Relaxed structures from a DFT study of the reaction Cu(acac)2* → Cu(acac)* + acac* on Al-terminated θ-CuAl2(001) precovered with 1.6 acac per nm²

They can include metastable forms and reference structures, such as a clean host or a free molecule. Learned potentials proposed many of the starting structures, and made any amorphous part.

A slab (Al80C15Cu30H21O6), relaxed in rev-vdW-DF2 with the first 60 atoms held:
152
Lattice="13.5152 0 0 0 13.5152 0 0 0 25" pbc="T T F"
Al 2.275 0.068 6
Al 5.474 0.428 6
Al 13.447 2.275 6
Al 3.131 2.635 6
Al 7.681 2.771 6
Al 10.88 3.131 6
Al 5.338 4.978 6
Al 8.537 5.338 6
Al 13.087 5.474 6
Al 2.771 5.834 6
Al 10.744 7.681 6
Al 0.428 8.041 6
Al 4.978 8.177 6
Al 8.177 8.537 6
Al 2.635 10.384 6
Al 5.834 10.744 6
Al 10.384 10.88 6
Al 0.068 11.24 6
Al 8.041 13.087 6
Al 11.24 13.447 6
Cu 0 0 7.218
Cu 9.461 1.352 7.218
Cu 5.406 2.703 7.218
Cu 1.352 4.055 7.218
Cu 10.812 5.406 7.218
Cu 6.758 6.758 7.218
Cu 2.703 8.109 7.218
Cu 12.164 9.461 7.218
Cu 8.109 10.812 7.218
Cu 4.055 12.164 7.218
Al 3.987 0.924 8.435
Al 7.186 1.284 8.435
Al 11.736 1.419 8.435
Al 1.419 1.779 8.435
Al 9.393 3.627 8.435
Al 12.591 3.987 8.435
Al 3.627 4.122 8.435
Al 6.826 4.482 8.435
Al 1.284 6.33 8.435
Al 4.482 6.69 8.435
Al 9.033 6.826 8.435
Al 12.232 7.186 8.435
Al 6.69 9.033 8.435
Al 9.889 9.393 8.435
Al 0.924 9.529 8.435
Al 4.122 9.889 8.435
Al 12.096 11.736 8.435
Al 1.779 12.096 8.435
Al 6.33 12.232 8.435
Al 9.529 12.591 8.435
Cu 0 0 9.653
Cu 9.461 1.352 9.653
Cu 5.406 2.703 9.653
Cu 1.352 4.055 9.653
Cu 10.812 5.406 9.653
Cu 6.758 6.758 9.653
Cu 2.703 8.109 9.653
Cu 12.164 9.461 9.653
Cu 8.109 10.812 9.653
Cu 4.055 12.164 9.653
Al 8.231 8.514 10.719
Al 2.293 0.085 10.759
Al 5.507 0.445 10.792
Al 13.376 2.274 10.809
Al 3.147 2.607 10.787
Al 10.852 3.153 10.789
Al 5.342 4.927 10.812
Al 8.535 5.323 10.804
Al 13.067 5.48 10.822
Al 2.796 5.824 10.793
Al 0.401 8.006 10.776
Al 5.008 8.21 10.816
Al 2.567 10.437 10.835
Al 5.864 10.745 10.837
Al 10.379 10.864 10.823
Al 8.036 13.102 10.759
Al 7.714 2.796 10.902
Al 10.714 7.689 10.863
Al 11.251 13.406 10.885
Al 13.476 11.265 10.953
Cu 6.678 6.628 12.029
Cu 0.012 0.003 12.084
Cu 9.5 1.342 12.133
Cu 1.324 4.046 12.107
Cu 8.11 10.773 12.078
Cu 5.476 2.739 12.151
Cu 10.743 5.444 12.193
Cu 2.749 8.189 12.179
Cu 12.08 9.485 12.2
Cu 4.104 12.12 12.175
Al 1.534 1.741 13.027
Al 12.599 3.888 13.044
Al 4.389 6.58 13.023
Al 0.909 9.55 13.018
Al 4.436 9.841 13.038
Al 6.463 12.526 12.995
Al 4.04 0.921 13.092
Al 3.546 4.081 13.082
Al 1.272 6.357 13.087
Al 12.315 7.182 13.078
Al 7.152 8.699 13.098
Al 1.861 12.294 13.145
Al 9.492 12.602 13.056
Al 11.793 1.304 13.296
Al 7.304 1.49 13.346
Al 9.985 3.378 13.374
Al 8.758 6.342 13.365
Al 10.011 10.038 13.527
Al 6.272 4.644 13.623
Al 12.14 11.908 13.602
O 8.366 7.93 14.288
O 5.928 9.358 14.315
O 1.248 10.921 14.261
O 7.971 4.958 14.351
O 12.006 0.191 14.811
C 8.746 3.826 14.931
C 13.514 11.366 15.042
C 8.989 9.024 15.085
C 7.804 2.678 15.276
O 5.749 3.874 15.258
C 6.567 9.991 15.399
H 12.968 9.289 15.459
H 5.141 11.596 15.586
C 13.06 0.198 15.682
C 6.471 2.878 15.687
H 10.688 7.815 15.704
C 7.886 9.839 15.693
H 8.326 1.864 15.796
H 13.407 2.314 15.795
C 0.331 12.613 15.782
H 10.139 5.155 15.946
C 13.212 10.223 15.996
H 4.817 1.57 16.062
C 9.432 4.345 16.19
C 9.864 8.392 16.156
C 5.62 10.817 16.208
C 13.244 1.454 16.468
H 1.14 12.607 16.525
C 5.752 1.886 16.553
H 4.81 10.183 16.61
H 8.214 10.426 16.556
H 12.345 10.485 16.62
H 10.006 3.538 16.671
H 0.555 10.024 16.665
H 6.368 1.006 16.779
H 9.272 7.715 16.798
H 10.313 9.169 16.791
H 8.691 4.731 16.914
H 6.133 11.304 17.046
H 12.335 1.677 17.052
H 0.584 1.371 17.151
H 5.47 2.383 17.495
